Relaxed structures: amorphous C65B25N10 at 3.268 g/cm³

A learned potential made each cell by melting and quenching, and DFT then relaxed it at 0 K.

A cell of the glass, at a fixed density (B24C63N10), relaxed in r2SCAN+rVV10:
97
Lattice="8.3753 0 0 0 8.3753 0 0 0 8.3753" pbc="T T T"
C 5.507 2.342 0.037
C 6.074 3.679 0.046
C 7.909 5.389 0.189
C 1.104 4.973 0.294
B 3.573 5.569 0.355
C 2.843 1.739 0.543
C 2.046 6.106 0.452
C 7.46 6.911 0.541
C 3.243 0.252 0.597
C 4.956 6.355 0.726
C 0.247 7.906 0.705
N 3.804 4.142 0.84
C 4.736 0.155 0.947
B 5.219 4.755 0.984
C 0.03 1.977 1.056
C 7.155 4.351 1.102
B 4.985 1.62 1.222
C 1.437 7.072 1.355
B 7.436 2.931 1.633
C 1.447 4.264 1.603
C 0.277 0.656 1.723
B 6.356 6.568 1.681
C 0.973 2.86 1.836
C 2.515 7.998 1.757
C 2.203 2.019 1.857
B 4.871 7.33 1.902
C 3.007 4.136 2.057
C 6.381 5.113 2.17
C 1.759 0.706 2.327
C 4.425 2.129 2.606
C 3.111 2.817 2.688
N 0.71 6.49 2.656
B 0.875 5.095 2.751
C 6.769 2.436 2.924
B 3.608 7.82 2.948
C 7.958 0.42 3.008
B 5.12 4.425 3.05
N 3.708 4.989 3.007
C 6.684 1.059 3.106
B 0.191 2.736 3.217
C 5.621 7.334 3.22
C 4.147 0.895 3.394
C 5.456 2.94 3.387
B 8.258 7.389 3.5
C 5.551 0.38 3.657
C 6.369 5.064 3.672
C 1.786 0.631 3.825
N 0.479 4.104 3.807
C 0.481 1.318 3.977
C 2.801 2.83 4.166
B 3.261 5.387 4.348
C 5.798 6.322 4.272
C 3.288 7.149 4.309
C 3.05 1.349 4.386
B 7.556 4.501 4.467
C 2.032 7.668 4.587
C 1.534 3.538 4.763
N 5.336 2.602 4.854
C 4.397 6.279 4.974
B 5.88 0.852 5.106
C 7.961 7.507 5.052
B 3.965 2.911 5.25
C 0.218 1.372 5.411
C 2.147 4.76 5.35
B 6.921 6.451 5.435
C 7.344 0.516 5.593
C 1.014 7.458 5.594
C 7.633 3.54 5.731
C 0.521 2.79 5.776
B 3.486 1.162 5.882
C 7.952 5.071 5.853
B 6.19 2.945 6.076
C 0.99 5.258 6.226
B 1.048 0.442 6.376
C 4.906 0.72 6.356
C 4.609 6.476 6.439
C 2.834 4.448 6.688
N 6.196 6.487 6.746
N 1.212 6.576 6.651
N 2.444 0.721 6.779
C 3.524 3.117 6.751
B 7.136 0.429 7.141
C 6.205 4.079 7.11
B 7.077 5.306 7.121
C 4.435 7.837 7.053
N 5.922 1.642 7.173
C 1.017 2.904 7.161
C 3.541 5.684 7.177
B 2.372 2.086 7.449
C 1.421 4.329 7.376
C 2.361 6.7 7.477
C 3.042 8.044 7.582
N 0.241 0.442 7.703
C 6.572 7.502 7.775
B 0.359 1.875 8.04
B 3.888 2.861 8.325
C 5.219 7.628 8.267

A cell of the glass, at a fixed density (B26C67N10), relaxed in r2SCAN+rVV10:
103
Lattice="8.5402 0 0 0 8.5402 0 0 0 8.5402" pbc="T T T"
C 8.197 2.556 0.018
C 7.589 6.279 0.026
C 8.502 4.066 0.125
C 5.828 4.251 0.169
C 1.96 1.878 0.397
B 4.601 1.873 0.485
C 3.393 7.282 0.565
C 1.839 6.936 0.761
C 2.748 4.42 0.927
B 3.723 0.265 1.062
B 7.366 0.455 1.108
B 4.442 6.275 1.122
C 5.896 6.728 1.146
C 7.851 1.891 1.284
C 2.289 3.067 1.406
C 1.601 5.452 1.423
C 0.368 4.465 1.506
C 7.38 6.454 1.533
C 5.207 4.037 1.628
C 1.49 0.911 1.67
C 3.997 4.923 1.662
C 1.069 7.986 1.653
C 5.096 0.421 1.813
C 4.608 2.627 1.864
C 8.052 7.82 1.962
C 0.457 1.889 2.215
C 1.069 3.279 2.18
C 2.841 0.946 2.31
B 7.697 5.112 2.324
C 3.217 2.42 2.388
B 5.316 7.566 2.382
C 5.531 1.609 2.517
B 6.931 2.396 2.451
N 6.424 4.061 2.577
B 3.369 5.738 2.797
C 1.852 5.869 2.853
N 4.077 6.913 3.11
B 1.354 7.356 3.194
C 8.193 1.912 3.511
N 6.092 7.198 3.531
C 8.355 7.939 3.492
C 1.431 3.559 3.615
B 2.638 0.591 3.807
C 2.821 2.887 3.819
N 8.278 5.305 3.814
C 1.291 5.008 3.871
C 5.379 1.412 4.008
C 6.195 4.016 4.084
B 5.138 6.436 4.139
C 0.234 3.006 4.314
B 7.704 4.07 4.314
B 3.635 7.732 4.271
B 7.006 7.78 4.344
N 2.136 7.873 4.338
C 8.062 0.764 4.427
C 3.95 3.542 4.362
C 5.318 2.87 4.504
B 8.243 6.649 4.473
C 4.115 0.783 4.625
C 2.806 1.711 4.76
C 6.519 0.727 4.859
C 5.448 5.14 4.941
C 4.048 4.697 4.96
B 1.683 5.36 5.344
C 3.946 6.845 5.487
N 0.647 6.54 5.623
C 3.203 5.58 5.744
B 1.45 7.873 5.706
C 0.354 0.529 5.808
B 0.146 3.041 5.856
B 6.929 7.606 5.939
C 5.738 2.691 5.954
B 4.449 0.436 6.236
C 5.883 1.159 6.202
C 2.462 1.878 6.215
N 0.916 4.373 6.252
C 7.16 3.226 6.404
C 5.878 5.39 6.43
B 8.494 5.459 6.394
C 0.983 1.788 6.532
C 4.525 7.432 6.64
N 7.899 8.433 6.703
C 7.148 4.75 6.757
C 5.907 6.869 6.802
N 4.793 3.249 6.95
C 3.111 0.769 7.029
C 2.294 7.878 7.094
B 3.311 2.919 7.186
C 6.866 0.935 7.316
C 3.508 5.388 7.271
C 4.938 4.714 7.396
C 7.118 2.35 7.633
C 3.478 6.968 7.615
B 1.198 4.269 7.666
B 8.401 7.36 7.759
C 0.876 1.977 7.984
C 2.684 4.321 7.956
C 1.302 7.503 8.091
B 5.703 2.749 8.178
C 7.237 4.848 8.262
B 6.244 7.288 8.283
C 3.252 1.408 8.375
N 6.576 0.178 8.491

A cell of the glass, at a fixed density (B24C63N10), relaxed in r2SCAN+rVV10:
97
Lattice="8.3753 0 0 0 8.3753 0 0 0 8.3753" pbc="T T T"
C 4.326 3.041 0.414
C 1.836 7.026 0.483
C 6.638 4.426 0.61
C 8.106 4.81 0.641
C 0.518 2.447 0.667
C 7.259 7.388 0.682
C 2.024 1.875 0.799
C 6.567 2.9 0.927
C 2.877 3.109 0.892
C 2.385 5.629 0.899
C 4.914 0.232 1.037
N 3.884 6 1.037
C 8.106 0.271 1.121
B 3.953 7.493 1.372
C 5.227 2.663 1.632
B 1.125 8.053 1.639
C 7.776 2.578 1.795
C 1.901 0.997 1.949
C 6.08 5.159 1.903
C 4.865 1.242 2.025
B 4.594 5.229 2.013
B 6.866 6.65 2.002
B 0.286 4.862 2.141
C 1.847 4.925 2.151
C 7.55 1.18 2.291
C 2.685 3.671 2.33
C 8.229 6.21 2.741
C 6.14 0.867 2.86
C 7.856 3.661 2.864
N 0.928 7.273 2.919
N 3.702 7.618 2.929
B 3.73 0.809 3.13
C 6.493 4.283 3.067
C 3.669 4.621 3.056
N 6.259 7.754 3.158
C 2.04 1.397 3.284
C 5.475 3.207 3.334
N 2.479 5.484 3.402
B 2.412 6.949 3.493
B 8.355 1.075 3.613
C 2.276 2.817 3.614
B 4.988 7.072 3.559
C 0.293 8.056 4.011
C 5.698 1.8 4.067
C 4.331 3.879 4.146
C 7.747 6.103 4.117
C 7.31 7.535 4.248
C 8.201 3.311 4.312
C 6.652 5.15 4.287
C 4.242 1.48 4.491
C 1.277 3.521 4.523
B 1.698 0.565 4.667
C 3.463 2.788 4.652
B 1.765 4.99 4.687
C 5.392 5.955 4.698
N 8.029 1.856 4.8
N 2.338 7.542 4.913
C 0.48 5.843 5.115
C 7.288 4.148 5.241
B 6.622 1.394 5.315
C 4.513 4.912 5.272
B 0.92 7.282 5.432
C 5.455 7.216 5.455
C 6.657 8.071 5.454
B 3.97 0.785 5.849
B 0.89 1.553 5.805
C 3.015 5.21 5.8
B 3.112 6.773 5.84
C 1.405 2.983 5.904
B 6.268 3.463 6.128
C 4.371 7.708 6.139
C 2.847 2.896 6.168
C 8.12 5.053 6.173
N 5.233 4.354 6.47
N 6.195 2.154 6.671
C 7.28 7.539 6.72
B 0.574 3.905 6.846
C 3.305 1.637 6.895
C 0.456 7.792 6.877
N 2.999 4.25 6.951
C 7.239 5.992 7.059
C 0.834 0.829 7.225
B 3.891 7.101 7.45
B 4.789 1.851 7.584
B 4.326 4.284 7.665
B 5.959 5.262 7.694
C 2.322 0.968 7.897
C 6.549 7.967 7.925
C 0.77 6.912 7.964
B 6.797 1.827 8.056
C 4.514 5.901 8.095
C 5.58 0.541 8.239
C 8.268 1.292 8.317
C 0.589 3.787 8.318
B 2.163 4.281 8.327
C 8.043 6.122 8.321
C 2.914 7.942 8.343

A cell of the glass, at a fixed density (B26C67N10), relaxed in r2SCAN+rVV10:
103
Lattice="8.5402 0 0 0 8.5402 0 0 0 8.5402" pbc="T T T"
C 2.396 6.548 0.023
C 8.331 1.368 0.127
C 4.9 2.763 0.188
C 2.702 3.375 0.241
B 2.1 0.452 0.497
B 3.853 7.108 0.473
C 0.192 3.645 0.553
C 1.407 7.52 0.592
B 5.634 5.21 0.658
C 3.859 0.143 0.812
B 6.867 1.275 0.811
C 1.036 1.511 0.886
N 7.156 5.75 0.852
N 6.314 8.362 0.869
B 7.38 7.236 0.986
B 8.31 4.936 1.244
C 5.277 3.732 1.257
B 3.032 5.631 1.282
N 4.614 6.213 1.406
C 2.9 4.049 1.474
C 0.718 2.729 1.681
B 5.21 0.052 1.914
B 3.349 0.801 1.997
C 6.37 3.363 2.127
C 6.81 2.009 2.192
C 4.117 3.682 2.233
C 1.586 7.387 2.179
C 1.629 3.75 2.306
C 0.824 5.072 2.404
C 1.968 6.006 2.414
C 5.007 7.243 2.579
C 4.032 2.233 2.697
N 7.759 7.048 2.667
C 0.337 7.829 2.744
B 8.314 1.98 2.791
C 5.343 1.367 2.864
C 2.705 8.254 2.876
C 6.684 4.319 3.19
B 8.054 5.523 3.33
C 0.47 0.568 3.373
B 6.401 7.305 3.386
C 4.203 4.635 3.479
B 3.069 5.892 3.546
C 3.823 7.292 3.496
C 3.034 2.291 3.673
C 2.056 3.381 3.668
C 5.529 5.063 3.751
C 1.944 0.262 3.987
N 8.305 2.811 4.077
C 5.601 1.117 4.314
C 7.053 3.499 4.418
C 0.823 3.566 4.435
C 6.699 8.525 4.434
B 2.957 4.422 4.468
C 6.054 6.095 4.534
C 8.168 0.423 4.584
C 2.952 1.303 4.682
C 7.499 5.813 4.893
C 1.669 7.677 4.929
C 4.146 7.657 4.961
C 4.323 0.643 5.076
B 6.064 2.435 5.081
B 2.051 6.129 5.1
B 8.333 1.775 5.289
C 0.406 8.048 5.548
C 7.411 4.44 5.569
C 5.385 6.916 5.571
C 2.898 7.316 5.703
B 0.383 4.251 5.794
C 6.625 7.855 5.81
C 2.475 2.077 5.893
N 5.23 3.418 5.935
N 2.725 3.533 5.883
C 7.892 6.98 5.877
N 1.057 1.794 6.161
C 7.101 1.866 6.168
B 4.037 4.003 6.304
C 1.136 5.6 6.372
C 4.492 1.095 6.473
C 0.913 0.436 6.749
C 6.349 4.051 6.671
C 6.88 0.467 6.773
B 1.674 4.175 6.795
N 3.803 5.231 6.892
B 4.978 6.156 6.903
B 0.663 2.922 7.032
C 3.259 1.582 7.09
B 2.499 5.77 7.228
C 8.494 6.364 7.172
B 3.075 7.601 7.213
C 5.577 0.906 7.334
C 6.893 2.806 7.337
C 2.309 0.387 7.482
C 6.011 5.188 7.571
C 8.269 0.294 7.679
N 4.505 7.293 7.71
B 7.346 5.672 7.913
C 8.131 2.768 8.065
C 5.952 2.01 8.224
C 3.648 2.581 8.196
C 1.49 3.647 8.232
C 0.038 7.504 8.385
B 5.104 8.433 8.385

A cell of the glass, at a fixed density (B24C63N10), relaxed in r2SCAN+rVV10:
97
Lattice="8.3753 0 0 0 8.3753 0 0 0 8.3753" pbc="T T T"
C 2.136 3.779 0.003
B 7.138 2.127 0.24
B 0.593 6.873 0.284
C 3.814 2.039 0.486
C 0.439 5.371 0.475
C 4.963 6.131 0.464
B 7.391 4.567 0.584
C 2.15 7.333 0.625
C 4.564 0.783 0.798
C 4.53 3.284 0.813
C 1.947 0.408 0.924
C 3.723 5.484 0.907
C 6.688 7.897 1.069
C 3.231 1.009 1.406
C 5.813 6.782 1.424
C 8.109 7.646 1.43
C 2.172 3.918 1.556
C 2.703 6.341 1.599
C 6.471 2.052 1.71
C 3.692 4.205 1.672
C 1.408 5.268 1.691
C 0.708 0.443 1.788
B 5.808 0.681 1.832
C 5.639 3.29 1.826
C 6.713 4.365 2.022
B 0.552 1.992 2.307
B 6.579 5.872 2.358
C 1.807 2.807 2.517
C 7.947 6.703 2.595
C 7.508 2.381 2.731
B 2.969 1.621 2.756
C 4.538 3.736 2.856
C 0.73 5.828 2.857
C 3.442 6.708 2.929
B 5.086 6.991 2.866
C 7.571 3.76 2.981
N 5.724 0.01 3.241
C 0.956 0.376 3.158
C 3.79 2.656 3.538
C 2.232 0.599 3.724
B 7.251 7.603 3.696
C 5.784 5.821 3.832
C 2.43 3.266 3.917
C 2.948 7.69 3.861
C 5.014 4.597 4.018
N 2.482 4.662 4.015
C 8.284 0.308 4.116
B 7.583 1.686 4.059
C 1.276 5.376 4.07
B 3.652 5.491 4.056
B 8.338 4.327 4.25
B 5.514 0.941 4.362
N 4.646 2.213 4.593
C 6.76 6.533 4.714
C 1.856 1.016 5.134
C 3.29 7.528 5.15
C 5.106 3.618 5.164
C 7.696 5.442 5.171
B 1.832 2.602 5.276
C 7.547 2.456 5.411
C 0.857 5.875 5.42
C 0.543 0.306 5.466
N 0.405 3.279 5.464
C 3.863 6.247 5.602
C 6.108 0.555 5.706
C 6.205 7.411 5.828
C 3.022 0.387 5.878
B 3.953 1.657 5.918
C 6.391 3.377 5.907
B 0.696 7.261 5.983
B 7.53 1.133 6.177
C 7.085 4.699 6.276
C 5.117 6.531 6.346
N 3.005 2.725 6.361
B 3.913 3.9 6.391
C 3.068 5.285 6.447
C 1.67 5.284 6.49
C 5.235 1.302 6.787
B 8.299 3.906 6.952
C 6.275 5.665 7.027
C 5.763 2.733 7.129
B 7.036 7.075 7.134
C 2.602 0.124 7.189
N 0.195 7.349 7.324
B 0.361 0.468 7.395
C 1.086 4.629 7.655
B 4.465 7.192 7.716
N 7.44 0.979 7.777
B 2.571 2.381 7.822
N 2.97 7.434 7.822
C 5.118 0.261 7.866
C 1.71 1.003 7.898
C 4.984 3.807 7.863
B 3.271 4.777 7.964
C 6.534 8.236 8.063
N 7.654 3.316 8.175
N 5.825 5.029 8.19

A cell of the glass, at a fixed density (B26C67N10), relaxed in r2SCAN+rVV10:
103
Lattice="8.5402 0 0 0 8.5402 0 0 0 8.5402" pbc="T T T"
B 3.259 7.8 0.046
C 5.841 5.054 0.057
C 5.409 0.736 0.158
C 7.789 1.569 0.184
C 6.436 6.437 0.163
B 0.144 6.804 0.234
C 0.666 1.185 0.49
C 7.653 3.211 0.519
B 0.441 4.136 0.458
C 2.935 3.738 0.565
B 2.763 5.306 0.809
N 0.702 5.549 0.878
C 0.68 8.23 0.873
C 4.435 8.498 0.924
C 6.684 0.864 0.964
B 4.49 3.251 1.091
C 2.136 8.023 1.179
B 1.812 3.147 1.354
C 5.282 4.637 1.384
C 6.903 6.761 1.381
C 3.826 1.026 1.67
C 2.501 0.816 1.782
C 1.392 1.756 1.769
C 7.012 8.111 1.814
B 4.833 7.37 1.93
C 7.218 3.24 1.988
B 6.315 1.913 2.089
N 4.58 2.145 2.121
C 4.581 5.828 2.093
C 6.424 4.436 2.349
C 2.999 5.82 2.259
C 8.471 8.225 2.256
C 0.242 5.702 2.363
C 7.279 5.752 2.418
C 2.261 7.17 2.42
B 1.943 4.016 2.687
C 0.766 7.07 2.864
B 8.487 3.256 2.978
C 0.683 1.886 3.195
B 6.166 8.33 3.249
C 8.263 0.78 3.327
C 6.772 1.228 3.344
C 0.725 4.609 3.284
N 4.64 7.913 3.282
B 3.182 8.218 3.412
B 4.087 2.538 3.532
C 4.75 5.49 3.601
N 2.99 3.66 3.676
C 3.314 5.155 3.653
C 5.729 4.378 3.782
B 7.327 6.056 4.02
B 3.094 1.257 4.322
B 5.049 6.872 4.345
C 1.617 1.734 4.38
C 5.251 3.08 4.401
N 6.538 7.288 4.355
C 0.745 7.352 4.356
C 6.499 2.147 4.49
C 8.524 0.099 4.672
C 6.833 4.738 4.664
C 1.119 5.084 4.677
C 2.494 5.753 4.692
B 2.236 7.582 4.832
B 7.5 3.313 4.918
B 2.312 3 4.961
N 0.141 6.14 4.951
B 7.16 8.251 5.332
B 4.481 0.948 5.425
N 6.137 1.041 5.395
C 0.94 0.938 5.509
C 1.294 3.977 5.713
C 3.102 6.271 5.821
C 4.458 6.923 5.789
C 3.39 2.086 5.886
B 4.692 3.148 5.962
C 8.49 3.28 6.095
C 6.653 5.297 6.055
C 1.86 8.372 6.184
B 8.037 5.899 6.305
C 4.317 8.358 6.455
C 0.33 1.833 6.622
C 5.479 6.174 6.639
C 6.316 1.243 6.76
C 7.56 4.325 6.907
B 1.356 7.172 6.935
C 7.503 7.95 6.927
N 3.993 4.131 6.953
B 2.088 4.483 6.963
N 5.629 2.431 7.101
C 2.393 6.025 7.106
C 3.054 0.133 7.207
C 2.857 1.64 7.247
C 7.702 1.065 7.28
N 8.507 6.936 7.284
C 5.498 0.077 7.389
C 6.22 7.302 7.5
C 4.671 5.353 7.615
C 1.411 1.966 7.762
B 3.707 3.02 7.963
C 6.978 4.115 8.144
C 1.607 3.423 8.245
C 3.414 6.197 8.227
C 5.013 2.185 8.268
